Relaxed structures from a DFT study of a free-standing 1.06 nm thick (10-10) film of Co (P63/mmc); 10 atomic layers, both faces Co-terminated and cut 0.71 Å above the next layer

They can include metastable forms, forms that only their symmetry keeps from distorting, and reference structures, such as a clean host or a free molecule. Many lattices were held, and may come from another functional.

A film (10 Co atoms, net moment 16.4 μB), relaxed in PBEsol:
10
Lattice="2.454 0 0 0 3.9624 0 0 0 24.2" pbc="T T F"
Co 1.227 0.991 7.576
Co 0 2.972 8.188
Co 0 0.991 9.624
Co 1.227 2.972 10.319
Co 1.227 0.991 11.755
Co 0 2.972 12.445
Co 0 0.991 13.881
Co 1.227 2.972 14.576
Co 1.227 0.991 16.012
Co 0 2.972 16.624
